Relaxed point defects in Sn2ZrN4 (Imma)

Each is one defect in a periodic cell, named by the atoms that it adds and removes. Nearby atoms may have rearranged, and its site needn't be the most stable one. Unless it was free, the lattice is the bulk crystal's, which may come from another functional.

Zr in place of one N atom (N47Sn24Zr13, charge +7), loosely relaxed in r2SCAN+rVV10:
84
Lattice="3.2056 -9.6189 -4.5382 -3.2056 -9.6189 4.5382 -6.4111 0 -9.0764" pbc="T T T"
Zr -4.77 -11.331 -11.346
N -3.353 -9.579 -11.321
Sn -5.083 -8.014 -10.914
N -4.68 -11.232 -9.151
N -4.681 -4.799 -9.152
Sn -3.189 -12.831 -9.078
N -1.717 -11.197 -9.143
N -4.683 -14.427 -9.014
N -4.579 -8.016 -8.956
Sn -3.209 -9.691 -8.931
N -1.781 -8.015 -8.934
Sn -3.21 -6.339 -8.931
Sn -6.194 -17.634 -8.162
Sn -6.413 -11.235 -7.977
Sn -6.414 -4.798 -7.978
N -3.092 -16.051 -6.888
Zr -1.566 -8.015 -6.912
N -6.56 -16.069 -6.783
Zr -4.791 -14.472 -6.816
Zr -1.62 -14.366 -6.824
Zr -7.978 -14.317 -6.808
N -6.374 -12.971 -6.781
N -3.231 -12.982 -6.836
N -6.388 -9.523 -6.848
N -3.142 -9.508 -6.766
Zr -4.75 -8.016 -6.796
N -6.388 -6.51 -6.849
N -3.143 -6.523 -6.766
N -6.375 -3.062 -6.781
N -3.232 -3.049 -6.835
Zr -4.795 -1.559 -6.815
N 0.001 -9.498 -6.729
Sn -3.194 -11.239 -5.655
Sn -3.194 -4.793 -5.655
Sn -3.363 -17.634 -5.548
N -7.798 -8.016 -4.762
Sn -6.434 -9.681 -4.71
N -5.028 -8.016 -4.707
Sn -6.434 -6.352 -4.711
N -4.923 -14.453 -4.605
N -1.525 -14.407 -4.595
Sn 0.196 -9.784 -4.643
N 1.456 -8.015 -4.553
Sn 0.196 -6.247 -4.643
Sn 0.003 -12.853 -4.548
Sn -6.394 -12.82 -4.539
N 1.561 -11.321 -4.486
N -7.889 -11.224 -4.475
N -4.928 -11.221 -4.482
N -1.433 -11.207 -4.508
N -4.929 -4.811 -4.482
N -1.433 -4.825 -4.508
Sn -3.226 -14.419 -3.38
Sn -3.226 -1.613 -3.378
Sn -4.413 -8.016 -2.825
N -0.077 -9.566 -2.444
N -0.078 -6.466 -2.445
Zr -1.533 -17.635 -2.278
N -0.005 -16.137 -2.263
N -3.206 -12.689 -2.251
N -0.005 -12.69 -2.33
Zr -4.825 -11.284 -2.285
Zr -1.616 -11.277 -2.299
N -6.298 -9.6 -2.349
Zr -1.615 -4.753 -2.299
N -3.206 -3.343 -2.251
N -0.005 -3.339 -2.331
N -3.204 -16.152 -2.192
N -3.143 -9.601 -2.236
N -3.143 -6.43 -2.236
Zr -1.596 -8.016 -1.951
Sn 0.047 -14.397 -1.163
Sn 0.047 -1.634 -1.162
N -4.731 -11.243 -0.056
N -1.741 -11.198 -0.084
N -1.741 -4.833 -0.085
Sn -3.203 -12.797 -0.009
N -4.751 -8.016 0.048
N -1.887 -8.016 0.024
N -1.645 -14.328 0.051
Sn -3.298 -9.7 0.124
Sn -3.298 -6.332 0.124
Zr -1.505 -8.016 2.105
N -3.21 -9.514 2.276

Zr in place of one N atom (N47Sn24Zr13, charge +2, atomic moments summing to 0.7 μB), loosely relaxed in r2SCAN+rVV10:
84
Lattice="3.2056 -9.6189 -4.5382 -3.2056 -9.6189 4.5382 -6.4111 0 -9.0764" pbc="T T T"
Zr -4.82 -11.159 -11.314
Zr -4.818 -4.872 -11.313
N -3.195 -9.717 -11.243
Sn -3.206 -12.834 -9.082
N -1.681 -11.261 -9.128
N -4.652 -11.214 -9.095
N -4.652 -4.818 -9.095
N -4.758 -14.394 -9.036
Sn -3.097 -9.678 -9.021
N -1.618 -8.016 -9.014
Sn -3.097 -6.354 -9.021
N -4.383 -8.016 -8.875
Sn -6.43 -17.636 -7.888
Sn -6.412 -11.27 -7.936
Sn -6.411 -4.76 -7.936
N -3.213 -15.93 -6.899
N -3.178 -12.967 -6.87
N -6.39 -9.503 -6.868
Zr -1.53 -8.016 -6.94
N -6.389 -6.528 -6.868
N -3.178 -3.065 -6.87
Zr -4.798 -14.422 -6.802
N -6.439 -12.974 -6.754
N -3.128 -9.502 -6.767
N 0.045 -9.507 -6.849
Zr -7.986 -8.016 -6.832
N -3.127 -6.53 -6.767
N -6.44 -3.056 -6.754
Zr -4.796 -1.609 -6.803
N -6.401 -15.936 -6.704
Zr -4.738 -8.016 -6.729
Sn -3.136 -17.634 -5.728
Sn -3.203 -11.263 -5.685
Sn -3.202 -4.769 -5.685
Sn 0.02 -9.639 -4.713
N -8.021 -8.015 -4.668
N -5.317 -8.015 -4.67
N 1.604 -8.016 -4.67
Sn 0.021 -6.393 -4.714
N -4.888 -14.389 -4.59
N -1.484 -14.429 -4.629
Sn -6.584 -9.667 -4.604
Sn -6.584 -6.364 -4.603
Sn -6.412 -12.817 -4.544
Sn 0.001 -12.831 -4.532
N -7.963 -11.257 -4.498
N -1.486 -11.278 -4.481
N -4.965 -11.179 -4.522
N 1.466 -11.184 -4.469
N -4.964 -4.853 -4.522
N -1.486 -4.755 -4.481
Sn -3.644 -8.016 -3.71
Sn -3.169 -14.388 -3.41
Sn -3.168 -1.643 -3.411
Zr -1.353 -8.015 -2.649
N 0.034 -16.129 -2.376
N -6.418 -9.719 -2.362
Zr -1.538 -17.635 -2.267
N -3.161 -16.144 -2.311
N 0.009 -12.691 -2.306
Zr -1.592 -11.251 -2.264
Zr -4.779 -11.172 -2.306
N -3.135 -9.661 -2.285
N -3.134 -6.371 -2.285
Zr -4.778 -4.859 -2.306
Zr -1.592 -4.78 -2.263
N 0.01 -3.341 -2.306
N -3.191 -12.695 -2.23
N -3.19 -3.336 -2.231
N -0.03 -9.604 -2.057
N -0.03 -6.426 -2.056
Sn -0.037 -14.431 -1.19
Sn -0.036 -1.599 -1.19
Sn 0.262 -8.016 -0.586
N -1.727 -11.262 -0.051
N -4.689 -11.222 -0.091
N -1.739 -8.015 -0.058
N -1.726 -4.769 -0.051
Sn -3.204 -12.82 0.006
Sn -3.207 -9.647 -0.012
N -4.632 -8.016 0.01
Sn -3.208 -6.383 -0.012
N -1.74 -14.467 0.07
N -3.171 -9.52 2.162

Zr in place of one N atom (N47Sn24Zr13, charge +4, atomic moments summing to 0.7 μB), loosely relaxed in r2SCAN+rVV10:
84
Lattice="3.2056 -9.6189 -4.5382 -3.2056 -9.6189 4.5382 -6.4111 0 -9.0764" pbc="T T T"
Zr -4.796 -11.25 -11.335
N -3.233 -9.727 -11.299
Sn -3.191 -12.813 -9.063
N -4.669 -11.166 -9.105
N -1.71 -11.215 -9.112
Sn -3.117 -9.652 -9.144
N -1.626 -8.016 -9.14
Sn -3.116 -6.38 -9.143
N -4.669 -4.865 -9.105
N -4.683 -14.409 -9.028
N -4.453 -8.016 -9.009
Sn -6.357 -17.634 -7.922
Sn -6.413 -11.257 -7.925
Sn -6.413 -4.774 -7.925
Zr -1.436 -8.016 -7.122
N -3.216 -15.911 -6.884
Zr -4.936 -8.016 -6.94
N -6.439 -15.923 -6.76
Zr -8.001 -14.4 -6.797
Zr -4.79 -14.419 -6.837
N -3.211 -12.939 -6.85
N -6.428 -9.515 -6.836
N 0.037 -9.496 -6.772
Zr -8.017 -8.016 -6.782
N -6.428 -6.516 -6.837
N -3.21 -3.092 -6.849
Zr -4.79 -1.613 -6.837
N -6.434 -12.963 -6.748
N -6.435 -3.068 -6.748
N -3.126 -9.395 -6.588
N -3.125 -6.637 -6.588
Sn -3.039 -17.635 -5.8
Sn -3.186 -11.265 -5.663
Sn -3.185 -4.768 -5.663
N -5.14 -8.016 -4.743
Sn -3.126 -8.017 -4.736
N -4.915 -14.435 -4.574
N -1.507 -14.376 -4.565
Sn -6.436 -9.643 -4.577
Sn 0.084 -9.631 -4.582
N -7.915 -8.016 -4.634
N 1.53 -8.015 -4.587
Sn -6.436 -6.388 -4.577
Sn 0.085 -6.399 -4.583
Sn -6.396 -12.837 -4.524
Sn -0.006 -12.79 -4.536
N -7.889 -11.242 -4.489
N -4.927 -11.228 -4.49
N -1.458 -11.174 -4.461
N 1.501 -11.209 -4.463
N -1.457 -4.857 -4.461
N -4.927 -4.803 -4.49
Sn -3.204 -14.411 -3.374
Sn -3.204 -1.62 -3.375
N 0.018 -16.13 -2.273
N 0.011 -12.705 -2.285
Zr -4.794 -11.193 -2.285
N -6.422 -9.739 -2.346
N -0.155 -9.603 -2.345
N -0.156 -6.429 -2.345
Zr -4.794 -4.838 -2.285
N 0.011 -3.326 -2.285
Zr -1.532 -17.635 -2.24
N -3.169 -16.155 -2.234
N -3.224 -12.729 -2.211
Zr -1.624 -11.306 -2.243
Zr -1.624 -4.724 -2.243
N -3.224 -3.302 -2.211
N -3.193 -9.788 -2.109
Zr -2.162 -8.015 -2.109
N -3.193 -6.243 -2.11
Sn 0.014 -14.406 -1.126
Sn 0.38 -8.016 -1.126
Sn 0.014 -1.625 -1.126
Sn -3.211 -12.859 0.002
N -4.712 -11.274 -0.027
N -1.726 -11.268 -0.018
N -1.648 -8.016 -0.041
N -1.726 -4.763 -0.018
N -1.704 -14.441 0.075
Sn -3.241 -9.745 0.142
N -4.608 -8.016 0.063
Sn -3.242 -6.286 0.141
N -3.188 -9.519 2.266

Sn in place of one N atom (N47Sn25Zr12, charge +1), loosely relaxed in r2SCAN+rVV10:
84
Lattice="3.2056 -9.6189 -4.5382 -3.2056 -9.6189 4.5382 -6.4111 0 -9.0764" pbc="T T T"
N -3.244 -9.698 -11.27
N -1.778 -11.234 -9.161
Sn -3.256 -12.814 -9.117
N -4.737 -11.187 -9.148
N -4.684 -4.789 -9.088
N -4.722 -14.407 -9.036
Sn -3.23 -9.639 -9.047
N -1.725 -8.011 -9.04
Sn -3.22 -6.387 -9.048
N -4.616 -8.012 -8.908
Sn -6.411 -17.629 -7.939
Sn -6.43 -11.237 -7.903
Sn -6.43 -4.774 -7.915
N 0.109 -9.527 -7.1
Zr -1.506 -8.035 -6.989
N -3.224 -15.907 -6.855
N -3.278 -12.91 -6.884
Zr -4.859 -14.426 -6.822
Zr -1.639 -14.331 -6.81
N -6.359 -9.503 -6.762
N -3.113 -9.487 -6.791
Zr -7.934 -8.006 -6.819
N -3.103 -6.56 -6.78
N -6.357 -6.508 -6.768
N -3.287 -3.113 -6.843
N -6.509 -3.035 -6.78
Zr -4.867 -1.598 -6.841
N -6.434 -15.941 -6.737
N -6.447 -12.944 -6.737
Zr -4.724 -8.007 -6.675
Sn -3.226 -17.63 -5.701
Sn -3.229 -11.235 -5.682
Sn -3.215 -4.815 -5.668
Sn 0.187 -9.886 -5.065
N 1.675 -8.054 -4.775
Sn 0.176 -6.264 -4.824
N -4.953 -14.425 -4.601
N -1.497 -14.43 -4.598
Sn -6.426 -12.817 -4.552
N -7.914 -8.008 -4.606
Sn -0.005 -12.886 -4.498
N -1.498 -11.324 -4.506
N 1.556 -11.291 -4.516
N -7.923 -11.222 -4.495
N -4.951 -11.21 -4.481
Sn -6.473 -9.63 -4.542
N -5.043 -8.008 -4.541
Sn -6.473 -6.385 -4.539
N -4.962 -4.799 -4.494
N -1.488 -4.745 -4.491
Sn -1.226 -8.17 -3.733
Sn -3.215 -14.386 -3.461
Sn -3.214 -1.715 -3.533
Sn -3.73 -8.009 -2.998
N -3.137 -16.148 -2.385
N 0.054 -16.107 -2.361
Zr -1.494 -17.612 -2.325
N -0.005 -12.651 -2.311
Zr -4.87 -11.303 -2.258
Zr -1.671 -11.231 -2.334
Zr 1.534 -11.106 -2.279
N -6.442 -9.735 -2.314
N -0.135 -9.529 -2.326
Zr -1.615 -4.83 -2.308
N 0.006 -3.341 -2.343
N -3.221 -12.735 -2.232
N -3.281 -6.198 -2.155
Zr 1.546 -4.87 -2.223
N -3.216 -3.295 -2.21
N -3.293 -9.833 -2.137
N -0.033 -6.269 -2.064
Sn 0.03 -14.392 -1.207
Sn 0.052 -1.627 -1.225
Sn 0.052 -7.974 -0.921
N -4.675 -11.256 -0.075
N -1.697 -11.241 -0.072
N -4.63 -8.01 -0.069
N -1.66 -14.383 0.047
Sn -3.189 -12.798 0.014
Sn -3.186 -9.661 0.015
Sn -3.185 -6.381 -0.001
N -1.728 -4.78 -0.04
N -1.747 -8.017 0.083
N -3.145 -9.527 2.174

Sn in place of one N atom (N47Sn25Zr12, charge +3), loosely relaxed in r2SCAN+rVV10:
84
Lattice="3.2056 -9.6189 -4.5382 -3.2056 -9.6189 4.5382 -6.4111 0 -9.0764" pbc="T T T"
N -3.239 -9.7 -11.287
Sn -3.222 -12.813 -9.085
N -4.732 -11.206 -9.14
N -1.762 -11.2 -9.14
N -4.732 -4.823 -9.141
N -4.7 -14.403 -9.031
Sn -3.259 -9.641 -9.039
N -1.786 -8.015 -9.021
Sn -3.256 -6.388 -9.037
N -4.651 -8.014 -8.911
Sn -6.399 -17.633 -7.952
Sn -6.411 -11.252 -7.892
Sn -6.411 -4.778 -7.893
Zr -1.535 -8.017 -6.97
N -3.209 -15.924 -6.853
N 0.059 -9.485 -6.909
Zr -4.847 -14.433 -6.819
Zr -1.644 -14.325 -6.805
N -6.479 -12.988 -6.757
N -3.276 -12.9 -6.841
N -6.375 -9.514 -6.763
N -3.136 -9.474 -6.793
Zr -7.931 -8.014 -6.819
N -3.134 -6.554 -6.791
N -6.375 -6.514 -6.763
N -3.277 -3.128 -6.84
N -6.477 -3.043 -6.757
Zr -4.843 -1.593 -6.817
N -6.446 -15.947 -6.749
Zr -4.729 -8.014 -6.643
Sn -3.357 -17.633 -5.694
Sn -3.208 -11.196 -5.663
Sn -3.206 -4.831 -5.662
Sn 0.293 -9.733 -4.823
N 1.617 -8.014 -4.777
Sn 0.295 -6.292 -4.838
N -4.969 -14.445 -4.603
N -1.475 -14.384 -4.586
Sn -6.467 -9.642 -4.551
N -7.92 -8.014 -4.62
Sn -6.466 -6.386 -4.551
Sn -6.43 -12.834 -4.548
Sn 0.022 -12.828 -4.544
N 1.591 -11.284 -4.515
N -7.906 -11.245 -4.492
N -4.946 -11.223 -4.478
N -1.411 -11.13 -4.529
N -5.028 -8.014 -4.504
N -1.41 -4.9 -4.528
N -4.944 -4.805 -4.478
Sn -1.487 -7.997 -3.551
Sn -3.216 -14.398 -3.472
Sn -3.216 -1.629 -3.467
Sn -4.002 -8.017 -2.716
Zr -1.501 -17.636 -2.482
N -0.121 -9.557 -2.46
N -0.123 -6.469 -2.453
N -3.145 -16.164 -2.381
N 0.021 -16.124 -2.357
N 0.011 -12.664 -2.355
N 0.012 -3.363 -2.354
Zr -4.846 -11.326 -2.268
Zr -1.65 -11.246 -2.315
Zr 1.58 -11.17 -2.262
N -6.413 -9.723 -2.316
Zr 1.574 -4.865 -2.261
Zr -1.652 -4.777 -2.312
N -3.206 -12.746 -2.25
N -3.207 -3.282 -2.249
N -3.26 -9.871 -2.126
N -3.259 -6.159 -2.127
Sn 0.072 -14.381 -1.226
Sn 0.071 -1.646 -1.225
Sn 0.078 -8.016 -1
N -4.635 -8.015 -0.21
N -1.666 -11.253 -0.074
N -1.667 -4.774 -0.073
N -1.614 -14.363 0.024
Sn -3.181 -12.818 -0.005
N -4.681 -11.262 -0.047
Sn -3.139 -9.697 0.016
N -1.726 -8.014 0.045
Sn -3.139 -6.331 0.018
N -3.183 -9.525 2.179

Sn in place of one N atom (N47Sn25Zr12, charge +5), loosely relaxed in r2SCAN+rVV10:
84
Lattice="3.2056 -9.6189 -4.5382 -3.2056 -9.6189 4.5382 -6.4111 0 -9.0764" pbc="T T T"
Zr -4.795 -11.172 -11.343
N -3.184 -9.693 -11.268
Sn -3.194 -12.816 -9.092
N -4.704 -11.229 -9.138
N -1.722 -11.186 -9.136
N -4.711 -4.801 -9.144
N -4.691 -14.403 -9.025
Sn -3.264 -9.658 -8.994
Sn -3.271 -6.372 -8.995
N -4.65 -8.017 -8.917
N -1.867 -8.013 -8.887
Sn -6.441 -17.634 -7.952
Sn -6.398 -11.258 -7.914
Sn -6.399 -4.773 -7.913
N -3.105 -16.023 -6.85
Zr -7.979 -14.468 -6.813
Zr -4.803 -14.455 -6.812
Zr -1.592 -14.328 -6.846
N -6.41 -12.995 -6.767
N -3.197 -12.949 -6.839
N -6.431 -9.519 -6.799
N -3.187 -9.493 -6.779
N -0.002 -9.486 -6.829
Zr -7.989 -8.013 -6.816
Zr -1.595 -8.013 -6.826
N -6.43 -6.512 -6.8
N -3.19 -6.537 -6.781
N -3.198 -3.09 -6.839
N -6.407 -3.038 -6.765
Zr -4.825 -1.587 -6.815
N -6.401 -15.956 -6.73
Zr -4.776 -8.017 -6.676
Sn -3.182 -11.215 -5.66
Sn -3.185 -4.82 -5.657
Sn -3.533 -17.632 -5.573
Sn 0.254 -9.739 -4.727
N 1.5 -8.012 -4.736
Sn 0.263 -6.28 -4.74
N -4.933 -14.461 -4.599
N -1.437 -14.424 -4.639
Sn -6.4 -12.834 -4.559
Sn 0.05 -12.84 -4.551
Sn -6.49 -9.652 -4.622
N -7.967 -8.016 -4.635
N -5.062 -8.014 -4.572
Sn -6.49 -6.38 -4.623
N 1.601 -11.284 -4.512
N -7.894 -11.247 -4.488
N -4.937 -11.218 -4.493
N -1.382 -11.172 -4.541
N -1.382 -4.86 -4.539
N -4.94 -4.813 -4.494
Sn -3.183 -14.415 -3.456
Sn -3.183 -1.608 -3.452
Sn -1.768 -7.976 -3.311
Sn -4.534 -8.029 -2.586
Zr -1.556 -17.633 -2.499
N -0.03 -16.131 -2.376
N 0.035 -12.669 -2.367
N -0.048 -9.587 -2.437
N -0.082 -6.462 -2.443
N 0.036 -3.355 -2.369
N -3.207 -16.156 -2.297
N -3.163 -12.702 -2.284
Zr -4.822 -11.334 -2.305
Zr -1.592 -11.243 -2.325
N -6.295 -9.617 -2.313
N -3.118 -9.592 -2.316
N -3.139 -6.43 -2.32
Zr -1.577 -4.756 -2.317
N -3.164 -3.322 -2.284
Sn 0.072 -14.394 -1.231
Sn 0.068 -1.629 -1.227
Sn 0.124 -8.02 -1.012
N -4.712 -8.015 -0.198
N -4.641 -11.223 -0.1
N -1.655 -11.229 -0.115
N -1.659 -4.798 -0.112
N -1.602 -14.356 0.024
Sn -3.15 -12.803 -0.021
Sn -3.116 -9.663 -0.02
N -1.715 -8.015 0.02
Sn -3.118 -6.367 -0.024
N -3.236 -9.514 2.163

Sn in place of one N atom (N47Sn25Zr12, charge +7), loosely relaxed in r2SCAN+rVV10:
84
Lattice="3.2056 -9.6189 -4.5382 -3.2056 -9.6189 4.5382 -6.4111 0 -9.0764" pbc="T T T"
N -3.226 -9.758 -11.304
Sn -3.178 -9.603 -9.15
N -4.705 -4.85 -9.167
Sn -3.204 -12.893 -9.102
N -1.783 -11.261 -9.121
N -4.785 -11.184 -9.022
N -4.716 -8.037 -9.007
N -1.728 -8.049 -8.989
Sn -3.215 -6.454 -9.046
N -4.729 -14.426 -8.936
Sn -6.424 -17.666 -7.922
Sn -6.429 -4.827 -7.911
Sn -4.979 -11.175 -6.92
N -6.394 -9.634 -6.871
N -3.192 -16.002 -6.817
Zr -4.719 -14.722 -6.756
N -3.468 -12.834 -6.81
N -3.324 -9.69 -6.771
Zr -1.632 -8.102 -6.768
Zr -4.825 -7.899 -6.774
N -3.206 -6.558 -6.832
N -6.439 -6.538 -6.751
N -3.249 -3.14 -6.791
Zr -4.844 -1.627 -6.784
N -6.443 -15.943 -6.738
N -0.021 -9.554 -6.743
N -6.439 -3.129 -6.726
Sn -3.217 -17.717 -5.649
Sn -3.227 -4.859 -5.645
Sn -2.839 -11.31 -5.444
N -4.967 -11.305 -4.709
N -4.974 -14.456 -4.61
N -1.502 -14.43 -4.588
N -1.46 -8.083 -4.557
N -7.909 -8.043 -4.592
N -4.966 -8.047 -4.594
N 1.477 -8.01 -4.571
Sn -6.428 -6.432 -4.557
Sn -0.037 -6.415 -4.623
Sn 0.094 -12.921 -4.47
N -7.829 -11.284 -4.508
N 1.571 -11.245 -4.457
Sn 0.101 -9.618 -4.538
N -1.504 -4.843 -4.482
N -1.213 -11.244 -4.375
Sn -6.451 -9.602 -4.437
N -4.954 -4.847 -4.439
Sn -6.456 -12.953 -4.311
Sn -3.218 -14.499 -3.391
Sn -3.213 -8.051 -3.387
Sn -3.268 -1.631 -3.382
N -0.037 -6.222 -2.411
Zr -1.637 -17.679 -2.27
N -0.004 -16.178 -2.325
N -3.264 -12.764 -2.277
N 0.013 -12.75 -2.29
Zr -1.68 -11.361 -2.281
Zr 1.609 -11.285 -2.335
N -6.435 -9.781 -2.298
N -3.267 -9.804 -2.311
Zr -4.746 -4.9 -2.251
Zr 1.502 -4.942 -2.299
Zr -1.637 -4.695 -2.295
N 0.052 -3.34 -2.311
N -3.263 -16.215 -2.249
Zr -4.849 -11.264 -2.201
N -3.202 -6.317 -2.208
N -3.287 -3.327 -2.194
N -0.015 -9.762 -2.032
Sn 0.044 -7.827 -1.254
Sn 0.07 -1.603 -1.194
Sn 0.001 -14.45 -1.132
N -4.79 -11.284 -0.079
N -1.946 -11.245 -0.121
Sn -3.364 -9.652 -0.05
N -1.695 -4.901 -0.073
Sn -3.246 -12.877 -0.007
N -1.602 -8.19 0.044
N -4.695 -8.023 0.045
Sn -3.213 -6.445 0.004
N -1.716 -14.429 0.053
Sn -0.303 -10.171 0.18
N -3.218 -9.521 2.18
Zr -1.689 -8.009 2.315

Sn in place of one N atom (N47Sn25Zr12, charge +6, atomic moments summing to 0.6 μB), loosely relaxed in r2SCAN+rVV10:
84
Lattice="3.2056 -9.6189 -4.5382 -3.2056 -9.6189 4.5382 -6.4111 0 -9.0764" pbc="T T T"
N -3.239 -9.772 -11.261
N -4.725 -4.873 -9.154
Sn -3.219 -12.895 -9.086
N -1.777 -11.275 -9.098
Sn -3.195 -9.645 -9.051
N -4.791 -11.223 -8.96
N -4.747 -8.065 -9.007
N -1.729 -8.051 -9.012
Sn -3.24 -6.481 -9.047
N -4.727 -14.449 -8.938
Sn -6.423 -17.691 -7.904
Sn -6.442 -4.853 -7.891
Sn -5.462 -11.702 -6.892
N -3.164 -16.017 -6.827
N -3.433 -12.88 -6.818
N -6.348 -9.711 -6.837
N -3.193 -9.527 -6.824
N 0.016 -9.526 -6.762
Zr -1.582 -8.033 -6.795
N -3.21 -6.553 -6.836
N -3.246 -3.136 -6.761
Zr -4.844 -1.613 -6.754
N -6.456 -15.96 -6.734
Zr -4.721 -14.763 -6.749
Zr -4.771 -8.011 -6.748
N -6.41 -6.572 -6.747
N -6.444 -3.135 -6.722
Sn -3.202 -17.721 -5.646
Sn -2.979 -11.177 -5.611
Sn -3.221 -4.866 -5.634
N -4.976 -11.304 -4.691
N -4.981 -14.465 -4.601
N -1.498 -14.432 -4.593
Sn 0.058 -9.625 -4.569
N -7.904 -8.061 -4.584
N -4.951 -8.059 -4.584
N -1.447 -8.046 -4.557
N 1.478 -8.022 -4.559
Sn -6.409 -6.446 -4.569
Sn -0.007 -6.393 -4.611
Sn 0.04 -12.883 -4.496
N -7.85 -11.3 -4.48
N -1.343 -11.224 -4.461
N 1.531 -11.236 -4.465
Sn -6.442 -9.63 -4.461
N -1.487 -4.826 -4.481
N -4.952 -4.852 -4.441
Sn -6.484 -12.989 -4.268
Sn -3.212 -14.461 -3.398
Sn -3.201 -8.029 -3.383
Sn -3.247 -1.611 -3.384
N -0.01 -6.188 -2.413
N 0.035 -16.168 -2.323
N -3.255 -12.742 -2.265
N -0.01 -12.729 -2.309
Zr -1.681 -11.312 -2.332
Zr 1.613 -11.287 -2.334
N -6.436 -9.781 -2.303
N -3.274 -9.774 -2.302
Zr -4.763 -4.857 -2.251
Zr 1.535 -4.886 -2.293
Zr -1.628 -4.688 -2.293
N 0.058 -3.318 -2.316
Zr -1.598 -17.663 -2.248
N -3.191 -16.163 -2.243
Zr -4.839 -11.253 -2.216
N -3.194 -6.3 -2.205
N -3.273 -3.316 -2.21
N -0.011 -9.752 -2.058
Sn 0.053 -7.81 -1.283
Sn 0.057 -1.597 -1.177
Sn 0.008 -14.432 -1.144
N -4.771 -11.266 -0.081
N -1.905 -11.213 -0.143
N -1.708 -4.871 -0.068
Sn -3.218 -12.85 -0.023
Sn -3.335 -9.642 -0.047
N -1.577 -8.176 0.043
Sn -3.212 -6.426 0.005
N -1.694 -14.411 0.059
N -4.676 -8.018 0.053
Sn -0.242 -10.128 0.178
N -3.194 -9.517 2.192
Zr -1.654 -8.008 2.312
